Relaxed structures: amorphous Co42Fe42Ta16

A learned potential made each cell by melting and quenching, and DFT then relaxed it at 0 K.

A cell of the glass, with its volume free (Co42Fe42Ta16), relaxed in r2SCAN:
100
Lattice="10.7532 0 0 0 10.7532 0 0 0 10.7532" pbc="T T T"
Co 4.611 5.321 0.036
Co 1.091 2.083 0.224
Co 6.488 7.225 0.262
Fe 9.858 0.362 0.432
Co 1.5 10.496 0.524
Fe 4.221 7.54 0.65
Fe 8.054 2.59 0.823
Fe 6.954 4.919 0.834
Fe 1.925 8.133 1.011
Fe 0.224 6.463 1.118
Fe 3.784 9.913 1.332
Fe 4.266 3.452 1.436
Co 9.367 4.729 1.447
Co 5.65 0.857 1.623
Fe 8.274 7.047 1.682
Fe 7.691 9.654 1.65
Ta 1.375 4.233 1.94
Fe 2.99 5.947 1.893
Ta 10.205 8.878 1.871
Fe 10.308 2.522 1.975
Ta 2.718 1.478 2.173
Fe 5.761 8.686 2.307
Co 6.314 3.099 2.354
Co 8.327 0.905 2.509
Co 0.262 0.454 2.645
Ta 5.502 5.896 2.799
Fe 1.979 9.709 2.843
Fe 3.621 8.039 2.968
Co 1.392 7.242 3.224
Co 7.933 5.256 3.257
Fe 8.365 3.012 3.385
Co 3.63 4.092 3.606
Co 9.959 6.627 3.574
Co 7.651 7.938 3.719
Co 4.223 10.259 3.742
Fe 10.23 4.226 3.87
Fe 6.587 10.412 3.862
Fe 1.61 2.686 4.129
Ta 4.802 1.905 4.193
Fe 8.893 9.922 4.159
Fe 0.345 9.151 4.401
Co 3.292 6.379 4.529
Co 6.417 3.805 4.621
Co 1.413 5.156 4.56
Co 2 0.404 4.682
Ta 10.133 1.443 4.738
Ta 5.299 7.984 4.935
Fe 7.462 1.715 5.276
Fe 7.349 6.103 5.298
Fe 2.761 8.938 5.398
Fe 4.974 5.126 5.627
Fe 9.369 7.916 5.649
Co 1.123 7.281 5.705
Co 8.666 3.8 5.779
Co 10.096 5.685 5.872
Co 6.011 0.09 6.147
Co 0.369 3.53 6.078
Ta 2.984 3.596 6.149
Co 3.732 0.702 6.242
Co 7.216 8.549 6.364
Co 8.549 10.607 6.405
Co 1.528 1.509 6.67
Fe 5.295 2.561 6.828
Co 3.473 6.574 6.822
Ta 0.345 9.935 6.809
Co 6.79 4.289 7.218
Co 5.821 6.602 7.161
Fe 10.036 1.8 7.315
Co 1.445 5.405 7.329
Fe 8.306 6.251 7.505
Ta 4.69 9.045 7.489
Fe 9.72 4.258 7.946
Co 10.659 7.036 7.862
Fe 2.096 8.089 7.853
Ta 7.57 1.909 7.954
Fe 9.006 8.659 7.999
Co 2.622 10.499 8.107
Fe 4.043 4.653 8.304
Co 7.082 10.139 8.296
Co 3.307 2.147 8.367
Fe 5.162 0.719 8.476
Fe 1.286 3.309 8.485
Co 9.337 0.082 8.835
Fe 6.881 7.87 8.776
Co 0.88 0.826 9.068
Co 4.491 7.115 9.125
Fe 6.384 5.543 9.234
Fe 8.1 4.005 9.631
Co 9.734 2.297 9.717
Ta 0.337 8.906 9.712
Ta 2.05 6.137 9.854
Co 3.069 9.059 9.85
Ta 5.586 2.919 9.976
Ta 9.153 6.514 9.985
Fe 0.032 4.313 10.334
Fe 8.43 9.054 10.312
Fe 3.614 1.049 10.45
Co 2.796 3.604 10.403
Ta 5.592 9.598 10.369
Fe 7.365 0.676 10.458

A cell of the glass, with its volume free (Co42Fe42Ta16), relaxed in r2SCAN:
100
Lattice="10.7612 0 0 0 10.7612 0 0 0 10.7612" pbc="T T T"
Co 4.535 8.14 0.02
Co 2.167 4.255 0.445
Co 0.204 2.336 0.491
Co 5.759 1.504 0.649
Co 8.318 1.565 0.617
Fe 7.058 10.162 0.573
Co 8.889 3.914 0.68
Ta 2.442 9.307 0.672
Ta 2.892 1.601 0.81
Fe 8.596 8.248 0.932
Fe 4.626 3.719 1.233
Co 9.983 6.34 1.232
Co 6.315 7.585 1.229
Fe 1.652 6.485 1.44
Fe 0.636 0.321 1.499
Fe 4.793 10.301 1.5
Fe 4.096 6.055 1.572
Co 0.034 8.65 1.567
Fe 6.574 5.267 1.72
Co 0.271 4.219 1.798
Fe 9.1 10.431 2.077
Fe 7.097 3.032 2.251
Co 6.904 0.745 2.644
Co 9.643 2.025 2.682
Fe 4.145 8.381 2.678
Fe 4.606 1.833 2.752
Co 8.136 6.725 2.78
Ta 2.525 3.991 2.961
Fe 9.072 4.61 2.956
Co 2.674 10.682 2.982
Co 1.649 8.427 3.108
Ta 6.926 9.073 3.169
Co 1.43 1.832 3.443
Co 0.336 6.177 3.441
Co 5.72 6.679 3.466
Fe 4.949 4.249 3.669
Co 0.225 10.482 3.741
Ta 9.653 8.364 3.918
Fe 4.74 10.486 3.918
Ta 3.121 6.533 4.085
Co 7.124 4.812 4.221
Fe 0.195 3.743 4.286
Fe 8.536 0.386 4.365
Fe 6.461 2.175 4.488
Co 8.644 3.131 4.872
Fe 2.824 9.143 4.924
Fe 7.574 6.968 5.074
Ta 3.743 1.82 5.171
Fe 10.408 1.657 5.255
Fe 9.652 5.788 5.341
Co 0.879 7.826 5.419
Co 6.283 0.124 5.469
Ta 5.302 8.364 5.459
Co 1.287 5.349 5.57
Fe 1.636 0.235 5.667
Co 3.412 4.496 5.682
Fe 5.39 5.888 5.766
Fe 7.88 9.275 5.795
Co 10.106 10.122 5.913
Co 5.585 3.556 6.041
Co 1.641 2.738 6.184
Fe 7.662 4.543 6.59
Co 9.517 7.824 6.643
Fe 8.059 1.746 6.879
Ta 2.938 7.225 6.876
Co 3.996 9.909 6.874
Ta 10.331 3.758 7.147
Fe 5.328 1.187 7.334
Fe 7.251 7.51 7.368
Co 3.708 2.993 7.547
Fe 0.129 0.989 7.569
Co 6.409 9.838 7.636
Co 0.509 6.552 7.685
Fe 2.09 4.774 7.792
Ta 0.817 9.206 7.785
Fe 2.737 0.775 7.851
Fe 4.529 5.314 7.858
Co 9.056 5.816 7.99
Fe 8.739 9.935 7.972
Fe 6.146 3.272 8.238
Co 5.003 7.748 8.302
Co 6.712 5.589 8.53
Co 2.866 8.916 8.943
Fe 8.395 3.743 9.017
Ta 1.594 2.672 9.111
Co 9.308 7.824 9.114
Fe 7.27 1.029 9.247
Co 9.748 1.975 9.266
Co 4.566 2.017 9.559
Fe 7.012 8.478 9.61
Ta 4.778 10.311 9.551
Co 1.323 0.168 9.843
Fe 3.884 4.168 9.76
Ta 2.781 6.543 9.757
Ta 0.014 5.084 9.909
Fe 0.582 7.957 10.162
Ta 9.695 10.312 10.257
Co 5.442 5.912 10.352
Fe 8.062 6.032 10.527
Fe 6.569 3.602 10.556

A cell of the glass, with its volume free (Co42Fe42Ta16), relaxed in r2SCAN:
100
Lattice="10.7555 0 0 0 10.7555 0 0 0 10.7555" pbc="T T T"
Co 4.518 10.412 0.083
Ta 7.028 0.577 0.431
Fe 8.882 4.411 0.365
Fe 6.185 8.401 0.423
Co 10.32 9.376 0.565
Fe 8.931 7.2 0.716
Fe 0.774 0.698 0.752
Co 9.383 1.838 0.893
Co 6.712 5.983 0.866
Co 0.877 7.375 0.921
Fe 0.595 3.397 1.064
Fe 4.862 4.052 1.133
Ta 2.487 5.181 1.103
Fe 3.346 8.268 1.138
Co 4.835 1.619 1.439
Co 7.105 3.154 1.481
Co 8.227 9.563 1.619
Fe 2.956 0.071 1.754
Fe 10.611 5.617 2.05
Co 1.375 9.236 2.193
Co 2.6 2.509 2.416
Fe 4.755 7.005 2.429
Ta 5.379 9.751 2.461
Co 9.462 3.513 2.596
Fe 8.257 5.504 2.581
Fe 7.28 7.659 2.675
Co 10.169 10.306 2.764
Co 0.302 1.707 2.927
Fe 9.943 7.864 2.909
Fe 8.614 1.266 3.043
Co 6.011 5.312 3.209
Fe 6.366 1.191 3.255
Fe 5.003 3.177 3.327
Ta 2.068 7.007 3.337
Fe 3.596 4.957 3.474
Fe 3.915 1.049 3.81
Ta 1.113 4.117 3.755
Co 1.71 0.121 3.881
Co 7.732 9.91 3.936
Ta 7.422 3.401 4.23
Fe 3.409 9.15 4.169
Fe 9.528 5.104 4.521
Fe 5.966 8.261 4.531
Co 0.598 8.842 4.496
Fe 9.811 2.525 4.812
Co 7.39 5.966 5.016
Co 4.286 6.787 5.013
Co 5.517 10.569 5.012
Fe 8.714 8.012 5.143
Fe 9.793 10.625 5.132
Fe 3.201 3.178 5.177
Fe 0.439 6.474 5.186
Fe 1.22 1.887 5.302
Co 5.482 2.204 5.471
Fe 5.224 4.654 5.604
Co 7.713 1.101 5.662
Co 2.544 5.305 5.871
Co 2.288 7.724 5.976
Co 3.458 0.875 6.077
Co 8.652 3.822 6.325
Co 0.469 4.077 6.341
Co 7.137 9.574 6.441
Ta 1.452 10.303 6.489
Fe 6.209 7.217 6.6
Co 10.665 8.247 6.709
Co 9.328 6.202 6.75
Ta 4.352 9.002 6.796
Fe 5.564 0.661 7.251
Ta 9.889 1.665 7.39
Fe 7.055 5.256 7.403
Fe 6.96 2.773 7.521
Co 9.388 9.967 7.508
Co 1.01 6.185 7.644
Fe 1.687 2.172 7.693
Ta 4.182 3.037 7.715
Co 8.141 7.946 7.749
Ta 3.97 6.15 7.825
Co 2.039 8.495 8.173
Fe 7.622 0.477 8.39
Ta 9.667 4.426 8.489
Ta 3.389 0.204 8.654
Fe 1.726 4.289 8.91
Fe 0.757 0.047 8.986
Fe 6.172 7.272 9.041
Co 5.908 9.799 9.002
Ta 10.511 7.893 9.239
Co 8.349 6.286 9.443
Co 4.038 8.41 9.496
Fe 5.489 1.852 9.601
Ta 6.418 4.445 9.65
Fe 0.054 2.476 9.739
Fe 8.173 2.466 9.662
Co 3.889 4.425 9.743
Fe 2.255 6.767 9.807
Co 9.417 0.271 9.906
Co 8.123 9.008 9.861
Co 0.118 5.5 10.335
Fe 1.951 9.384 10.44
Ta 2.775 2.281 10.512
Co 4.613 6.422 10.689

A cell of the glass, with its volume free (Co42Fe42Ta16), relaxed in r2SCAN:
100
Lattice="10.7518 0 0 0 10.7518 0 0 0 10.7518" pbc="T T T"
Ta 9.528 4.173 0.144
Co 10.428 6.904 0.118
Fe 1.6 0.92 0.25
Co 2.072 7.444 0.2
Ta 6.349 0.054 0.343
Co 10.024 1.596 0.466
Co 5.4 2.513 0.527
Co 7.1 4.745 0.614
Fe 8.641 8.898 0.788
Fe 4.832 4.968 0.881
Co 1.137 3.245 1.036
Fe 6.497 7.631 0.953
Co 2.507 5.274 1.337
Fe 7.775 2.364 1.417
Fe 4.17 7.128 1.745
Ta 2.456 9.457 1.754
Co 3.797 0.999 1.873
Co 4.941 9.576 1.937
Co 10.635 10.53 1.928
Fe 8.667 6.731 2.025
Co 0.164 8.106 1.977
Fe 3.621 3.202 2.128
Fe 0.153 5.466 2.057
Fe 8.355 0.221 2.297
Co 10.11 2.758 2.605
Co 5.965 3.59 2.595
Co 8.351 4.484 2.689
Ta 1.66 1.342 2.926
Co 6.38 6.063 2.856
Fe 2.036 6.965 3.073
Ta 5.885 0.978 3.255
Fe 1.672 4.016 3.308
Ta 6.721 8.695 3.33
Co 9.194 9.034 3.437
Ta 4.113 5.288 3.729
Co 8.035 2.23 3.808
Fe 10.481 7.123 4.025
Fe 3.999 8.262 3.966
Co 1.083 9.38 3.959
Co 3.609 10.59 4.005
Ta 10.123 0.638 4.41
Fe 3.682 2.466 4.443
Fe 9.813 4.362 4.55
Ta 8.166 6.533 4.841
Ta 6.728 4.042 4.874
Co 1.197 5.603 4.944
Fe 7.767 10.678 4.941
Co 0.83 2.686 4.966
Co 5.737 6.892 5.265
Fe 1.831 0.324 5.508
Co 5.603 9.762 5.522
Fe 6.307 1.665 5.743
Co 3.377 6.841 5.704
Fe 9.985 8.991 5.7
Co 2.877 4.377 5.794
Fe 1.375 7.851 5.894
Fe 8.787 2.294 6.079
Fe 4.217 0.794 6.241
Fe 7.706 8.68 6.315
Fe 3.359 9.262 6.298
Co 10.193 6.623 6.505
Co 4.834 3.442 6.628
Co 2.547 2.31 6.701
Co 8.672 4.629 6.771
Co 0.363 1.415 6.985
Ta 0.304 3.978 7.035
Co 9.344 0.02 7.109
Fe 6.362 5.304 7.052
Fe 5.531 8.005 7.37
Co 6.978 2.967 7.544
Co 4.199 5.64 7.488
Fe 1.822 5.883 7.516
Co 0.969 9.557 7.491
Ta 6.99 0.111 7.706
Fe 7.944 6.835 7.742
Co 3.223 7.761 8.19
Co 4.614 10.079 8.265
Co 2.868 3.85 8.353
Fe 2.39 0.923 8.465
Fe 9.274 2.473 8.528
Ta 9.386 8.669 8.649
Ta 4.814 1.782 8.702
Co 9.981 5.704 8.717
Fe 0.911 7.511 8.847
Co 7.79 4.661 8.992
Fe 0.041 0.418 9.076
Co 5.343 4.065 9.271
Fe 0.837 2.783 9.382
Fe 6.978 8.826 9.382
Ta 5.892 6.394 9.475
Fe 2.243 9.607 9.546
Fe 7.29 2.408 9.84
Fe 3.364 5.813 9.785
Fe 8.611 0.151 10.024
Co 1.149 5.081 10.042
Fe 8.283 6.687 10.264
Ta 4.424 8.61 10.352
Co 3.88 0.356 10.505
Fe 3.153 3.103 10.515
Fe 0.193 9.367 10.669
